Relaxed crystal structures

Ag2HfVO5 (P4/nmm), relaxed in r2SCAN+U:
{"group": "P4/nmm", "origin": 2, "cell": {"a": 5.092, "c": 9}, "sites": [["Ag", "2a", 0.75, 0.25, 0], ["Ag", "2c", 0.25, 0.25, 0.1726], ["Hf", "2b", 0.75, 0.25, 0.5], ["V", "2c", 0.25, 0.25, 0.7103], ["O", "2c", 0.25, 0.25, 0.8972], ["O", "8j", 0.01, 0.01, 0.6384]]}

Ag2HfVO5 (Pna21), relaxed in r2SCAN+U:
{"group": "Pna2_1", "cell": {"a": 13.975, "b": 7.047, "c": 11.11}, "sites": [["Hf", "4a", 0.3741, 0.41, 0.008], ["Hf", "4a", 0.2878, 0.1841, 0.3004], ["V", "4a", 0.5242, 0.3605, 0.2685], ["V", "4a", 0.1695, 0.4201, 0.5231], ["Ag", "4a", 0.5199, 0.9149, 0.2585], ["Ag", "4a", 0.3543, 0.9518, 0.5851], ["Ag", "4a", 0.0688, 0.7916, 0.0602], ["Ag", "4a", 0.1978, 0.7306, 0.2432], ["O", "4a", 0.4985, 0.4192, 0.1229], ["O", "4a", 0.5223, 0.5534, 0.3603], ["O", "4a", 0.438, 0.1947, 0.3213], ["O", "4a", 0.6393, 0.2806, 0.2664], ["O", "4a", 0.1966, 0.8592, 0.658], ["O", "4a", 0.2424, -0.0426, 0.4059], ["O", "4a", 0.1073, 0.2117, 0.5202], ["O", "4a", 0.1084, 0.6174, 0.4726], ["O", "4a", 0.1981, 0.4639, 0.6701], ["O", "4a", 0.2706, 0.3876, 0.4359]]}

Ag2HfVO5 (P-3), relaxed in r2SCAN+U:
{"group": "P-3", "cell": {"a": 5.483, "c": 32.59}, "sites": [["Hf", "2d", "1/3", "2/3", 0.0005], ["O", "6g", 0.3332, -0.0038, 0.0324], ["Hf", "2c", 0, 0, 0.0671], ["O", "6g", 0.3356, 0.27, 0.1042], ["V", "2d", "2/3", "1/3", 0.1212], ["O", "2d", "2/3", "1/3", 0.171], ["Ag", "2d", "1/3", "2/3", 0.1343], ["O", "2d", "1/3", "2/3", 0.202], ["Ag", "2d", "2/3", "1/3", 0.2385], ["V", "2d", "1/3", "2/3", 0.2518], ["O", "6g", 0.273, 0.339, 0.2691], ["Hf", "2c", 0, 0, 0.3053], ["O", "6g", 0.3424, 0.0885, 0.3423], ["V", "2d", "2/3", "1/3", 0.3592], ["O", "2d", "2/3", "1/3", 0.4129], ["Ag", "2d", "1/3", "2/3", 0.4556], ["Ag", "6g", 0.8349, 0.6691, 0.4644]]}

Ag2HfV2O8 (P-3), no spin, relaxed in r2SCAN+U:
{"group": "P-3", "cell": {"a": 5.413, "c": 7.928}, "sites": [["Ag", "2d", "1/3", "2/3", 0.2965], ["Hf", "1a", 0, 0, 0], ["V", "2d", "1/3", "2/3", 0.7776], ["O", "2d", "1/3", "2/3", 0.5718], ["O", "6g", 0.0578, 0.339, 0.8495]]}

AgHf2VO7 (P-3), no spin, relaxed in r2SCAN+U:
{"group": "P-3", "cell": {"a": 5.332, "c": 12.619}, "sites": [["Hf", "2d", "1/3", "2/3", 0.002], ["O", "6g", 0.3342, -0.0003, 0.0866], ["Hf", "2c", 0, 0, 0.179], ["O", "6g", 0.3347, 0.2837, 0.2766], ["V", "2d", "2/3", "1/3", 0.3214], ["O", "2d", "2/3", "1/3", 0.4509], ["Ag", "2d", "1/3", "2/3", 0.3766]]}

Ag2HfVO5 (P-3), relaxed in r2SCAN+U:
{"group": "P-3", "cell": {"a": 5.4, "c": 45.959}, "sites": [["Ag", "6g", 0.3406, 0.0005, 0.0244], ["Ag", "6g", 0.6921, -0.001, 0.0722], ["O", "6g", 0.3907, 0, 0.1086], ["Hf", "2d", "1/3", "2/3", 0.1352], ["Hf", "2d", "2/3", "1/3", 0.1348], ["O", "6g", 0.6745, -0.0017, 0.1577], ["Hf", "2c", 0, 0, 0.183], ["O", "6g", 0.3422, 0.0859, 0.2103], ["V", "2d", "2/3", "1/3", 0.2229], ["O", "2d", "2/3", "1/3", 0.2616], ["V", "2d", "2/3", "1/3", 0.2997], ["O", "6g", 0.9896, 0.5842, 0.3124], ["Hf", "2d", "1/3", "2/3", 0.3384], ["O", "6g", 0.6754, 0.7446, 0.3649], ["V", "2c", 0, 0, 0.377], ["O", "2c", 0, 0, 0.4149], ["V", "2c", 0, 0, 0.4547], ["O", "6g", 0.3013, 0.2902, 0.4666], ["Ag", "2d", "2/3", "1/3", 0.437], ["Ag", "2d", "1/3", "2/3", 0.4956]]}

Ag2HfVO5 (Pbcn), relaxed in r2SCAN+U:
{"group": "Pbcn", "cell": {"a": 5.557, "b": 17.12, "c": 12.313}, "sites": [["Hf", "8d", 0.2167, -0.0243, 0.3301], ["V", "8d", 0.189, 0.3849, 0.0572], ["Ag", "8d", 0.4095, 0.2593, 0.3576], ["Ag", "8d", 0.2608, 0.1529, 0.2132], ["O", "4c", 0, 0.0548, 0.25], ["O", "4c", 0.5, 0.0078, 0.25], ["O", "8d", 0.2354, 0.4555, -0.0414], ["O", "8d", 0.2824, 0.3, 0.0116], ["O", "8d", -0.1102, 0.3799, 0.0992], ["O", "8d", 0.3743, 0.4151, 0.1653]]}

Ag2HfVO5 (R-3), relaxed in r2SCAN+U:
{"group": "R-3", "cell": {"a": 5.54, "c": 133.847}, "sites": [["Ag", "6c", "1/3", "2/3", 0.0021], ["O", "18f", 0.288, 0.2884, 0.0114], ["V", "6c", 0, 0, 0.0155], ["Ag", "6c", "2/3", "1/3", 0.0196], ["O", "6c", 0, 0, 0.0291], ["V", "6c", 0, 0, 0.0421], ["O", "18f", 0.6759, 0.7705, 0.0462], ["Hf", "6c", "1/3", "2/3", 0.0552], ["O", "18f", 0.9894, 0.5585, 0.0641], ["V", "6c", "2/3", "1/3", 0.0683], ["O", "6c", "2/3", "1/3", 0.0815], ["V", "6c", "2/3", "1/3", 0.0947], ["O", "18f", 0.3439, 0.102, 0.099], ["Hf", "6c", 0, 0, 0.1081], ["O", "18f", 0.6767, -0.0037, 0.1168], ["Hf", "6c", "1/3", "2/3", 0.1241], ["Hf", "6c", "2/3", "1/3", 0.1242], ["O", "18f", 0.3945, 0.0008, 0.1329], ["Ag", "6c", 0, 0, 0.1405], ["Ag", "18f", 0.5036, 0.0011, 0.1491], ["Ag", "3b", 0, 0, 0.5], ["Ag", "9d", 0.5, 0, 0.5]]}

Ag2HfVO5 (P-1), relaxed in r2SCAN+U:
{"group": "P-1", "cell": {"a": 5.533, "b": 5.534, "c": 44.559, "alpha": 89.61, "beta": 88.94, "gamma": 119.86}, "sites": [["Ag", "1a", 0, 0, 0], ["Ag", "1d", 0.5, 0, 0], ["Ag", "1c", 0, 0.5, 0], ["Ag", "1e", 0.5, 0.5, 0], ["Ag", "2i", 0.1521, 0.3252, 0.0528], ["Ag", "2i", 0.6536, 0.8204, 0.0528], ["Ag", "2i", 0.1583, 0.8266, 0.0528], ["Ag", "2i", 0.6487, 0.3197, 0.0788], ["O", "2i", 0.2494, 0.316, 0.1013], ["O", "2i", 0.6422, 0.9211, 0.1013], ["O", "2i", 0.0376, 0.7093, 0.1013], ["Hf", "2i", 0.9701, 0.9778, 0.128], ["Hf", "2i", 0.3039, 0.6443, 0.1276], ["O", "2i", 0.9516, 0.3038, 0.15], ["O", "2i", 0.6357, 0.6307, 0.15], ["O", "2i", 0.3085, 0.9876, 0.15], ["Hf", "2i", 0.6256, 0.3027, 0.176], ["O", "2i", 0.9628, 0.5407, 0.2035], ["O", "2i", 0.377, 0.4001, 0.2035], ["O", "2i", 0.5172, 0.9544, 0.2035], ["V", "2i", 0.2826, 0.6296, 0.2163], ["O", "2i", 0.273, 0.6227, 0.2559], ["V", "2i", 0.2593, 0.6107, 0.2955], ["O", "2i", 0.5779, 0.7049, 0.3086], ["O", "2i", 0.1562, 0.8315, 0.3084], ["O", "2i", 0.0307, 0.2845, 0.3077], ["Hf", "2i", 0.9161, 0.9391, 0.3351], ["O", "2i", 0.2571, 0.176, 0.3614], ["O", "2i", 0.6767, 0.0472, 0.3617], ["O", "2i", 0.806, 0.5969, 0.3628], ["V", "2i", 0.5746, 0.2694, 0.3745], ["O", "2i", 0.5562, 0.2547, 0.4142], ["V", "2i", 0.3586, 0.0956, 0.4478], ["O", "2i", 0.346, 0.7898, 0.4541], ["O", "2i", 0.5359, 0.3171, 0.477], ["O", "2i", 0.0367, 0.0561, 0.4463], ["Ag", "2i", 0.9762, 0.4111, 0.4697], ["Ag", "2i", 0.7384, 0.824, 0.4823]]}

Ag2HfVO5 (Pna21), relaxed in r2SCAN+U:
{"group": "Pna2_1", "cell": {"a": 12.334, "b": 6.836, "c": 5.752}, "sites": [["Hf", "4a", 0.0591, 0.338, 0.25], ["V", "4a", 0.3398, 0.5423, 0.2265], ["O", "4a", -0.0182, 0.5489, 0.0669], ["O", "4a", 0.115, 0.2057, -0.0554], ["O", "4a", 0.1453, 0.1004, 0.4203], ["O", "4a", 0.1976, 0.5142, 0.2708], ["O", "4a", 0.9178, 0.1745, 0.2655], ["Ag", "4a", 0.405, 0.3141, 0.7248], ["Ag", "4a", 0.3049, 0.0123, 0.2291]]}

AgHfVO5 (Pna21), no spin, relaxed in r2SCAN+U:
{"group": "Pna2_1", "cell": {"a": 13.435, "b": 6.834, "c": 11.064}, "sites": [["Hf", "4a", 0.382, 0.5694, 0.008], ["Hf", "4a", 0.2031, 0.3072, 0.2153], ["V", "4a", 0.4659, 0.3237, 0.2597], ["V", "4a", 0.1812, 0.5699, 0.4907], ["Ag", "4a", 0.2283, 0.8256, 0.2393], ["Ag", "4a", 0.1287, 0.7037, 0.0195], ["O", "4a", 0.4668, 0.5273, 0.1718], ["O", "4a", 0.4808, 0.368, 0.4161], ["O", "4a", 0.3524, 0.222, 0.2433], ["O", "4a", 0.5529, 0.1595, 0.2072], ["O", "4a", 0.2513, 1.0377, 0.6003], ["O", "4a", 0.1787, 0.0948, 0.3426], ["O", "4a", 0.1229, 0.3677, 0.5458], ["O", "4a", 0.106, 0.7693, 0.4863], ["O", "4a", 0.288, 0.6142, 0.5716], ["O", "4a", 0.2194, 0.5238, 0.3459]]}

AgHfVO5 (P-3), no spin, relaxed in r2SCAN+U:
{"group": "P-3", "cell": {"a": 5.534, "c": 39.61}, "sites": [["Ag", "2d", "1/3", "2/3", 0.0069], ["O", "6g", 0.2886, 0.2886, 0.0384], ["V", "2c", 0, 0, 0.0523], ["Ag", "2d", "2/3", "1/3", 0.0665], ["O", "2c", 0, 0, 0.0983], ["V", "2c", 0, 0, 0.1423], ["O", "6g", 0.6759, 0.7692, 0.1562], ["Hf", "2d", "1/3", "2/3", 0.1865], ["O", "6g", 0.9894, 0.5598, 0.2166], ["V", "2d", "2/3", "1/3", 0.231], ["O", "2d", "2/3", "1/3", 0.2755], ["V", "2d", "2/3", "1/3", 0.32], ["O", "6g", 0.3436, 0.1014, 0.3344], ["Hf", "2c", 0, 0, 0.3654], ["O", "6g", 0.6753, -0.0037, 0.3944], ["Hf", "2d", "1/3", "2/3", 0.4193], ["Hf", "2d", "2/3", "1/3", 0.4196], ["O", "6g", 0.4008, 0.0008, 0.4496], ["Ag", "1b", 0, 0, 0.5], ["Ag", "3f", 0.5, 0, 0.5]]}

Ag2HfVO5 (C2/c), relaxed in r2SCAN+U:
{"group": "C2/c", "cell": {"a": 23.455, "b": 4.077, "c": 10.484, "beta": 98.45}, "sites": [["Ag", "8f", 0.0144, 0.1977, 0.1276], ["Ag", "8f", 0.0591, 0.3341, 0.7986], ["Hf", "8f", 0.2164, 0.3618, 0.8403], ["V", "8f", 0.1429, 0.1325, 0.5377], ["O", "8f", 0.0792, 0.0632, 0.0012], ["O", "8f", 0.1453, 0.4023, 0.4154], ["O", "8f", 0.1462, 0.3016, 0.6893], ["O", "8f", 0.2036, 0.1172, 0.0279], ["O", "8f", 0.233, 0.1416, 0.3069]]}
